Relaxed structures from a DFT study of MoO2Cl2 adsorbed on Si(100)-(2×1), with one H on each dimer atom

They can include metastable forms and reference structures, such as a clean host or a free molecule. Learned potentials proposed many of the starting structures, and made any amorphous part.

A slab (Cl2H24MoO2Si56), relaxed in r2SCAN+rVV10 with the first 32 atoms held:
85
Lattice="10.8715 0 0 0 10.8715 0 0 0 31" pbc="T T F"
H 0.806 0.806 5.006
H 6.239 0.804 5
H 1.912 1.912 5.006
H 7.35 1.914 5
H 3.524 3.524 5.006
H 8.957 3.522 5
H 4.63 4.63 5.006
H 10.068 4.632 5
H 0.804 6.239 5
H 6.242 6.242 5.006
H 7.348 7.348 5.006
H 1.914 7.35 5
H 3.522 8.957 5
H 8.959 8.959 5.006
H 4.632 10.068 5
H 10.066 10.066 5.006
Si 0 0 5.928
Si 5.436 0 5.928
Si 2.718 2.718 5.928
Si 8.154 2.718 5.928
Si 0 5.436 5.928
Si 5.436 5.436 5.928
Si 2.718 8.154 5.928
Si 8.154 8.154 5.928
Si 4.077 1.359 7.287
Si 9.513 1.359 7.287
Si 1.359 4.077 7.287
Si 6.795 4.077 7.287
Si 4.077 6.795 7.287
Si 9.513 6.795 7.287
Si 1.359 9.513 7.287
Si 6.795 9.513 7.287
Si 8.136 0.022 8.64
Si 5.458 2.696 8.644
Si 10.861 2.735 8.644
Si 8.167 5.416 8.643
Si 2.694 5.464 8.646
Si 0.025 8.132 8.643
Si 5.413 8.162 8.639
Si 2.735 10.86 8.649
Si 4.077 4.083 9.919
Si 6.776 6.78 9.938
Si 9.519 9.515 9.919
Si 1.374 1.378 9.952
Si 6.798 1.355 10.074
Si 9.52 4.08 10.056
Si 1.36 6.803 10.089
Si 4.065 9.493 10.058
Si 8.146 8.154 11.22
Si 0.013 10.866 11.246
Si 2.74 2.757 11.277
Si 5.423 5.407 11.276
Si 8.181 2.718 11.45
Si 5.433 10.833 11.434
Si 10.851 5.449 11.467
Si 2.712 8.168 11.498
Si 9.598 1.294 12.712
Si 4.023 1.375 12.681
Si 1.396 4.045 12.741
Si 6.771 4.127 12.719
Si 4.158 6.75 12.745
Si 9.42 6.878 12.713
Si 6.865 9.435 12.706
Si 1.278 9.592 12.769
Si 2.216 0.536 13.944
Si 0.503 2.227 13.947
Si 10.315 8.676 13.938
Si 8.634 10.393 13.92
Si 5.215 2.906 13.984
Si 7.656 5.937 13.952
Si 5.965 7.654 13.956
Si 3.011 5.154 14.066
O 4.068 3.967 14.501
H 1.844 6.713 14.588
H 5.842 2.28 15.182
H 2.62 0.24 15.345
H 0.119 2.585 15.343
H 8.05 5.57 15.343
H 5.595 8.047 15.347
H 10.582 8.292 15.349
H 8.248 10.767 15.313
Mo 2.209 6.29 16.189
O 0.808 5.456 16.511
Cl 2.302 8.542 16.483
Cl 4.08 5.449 17.164
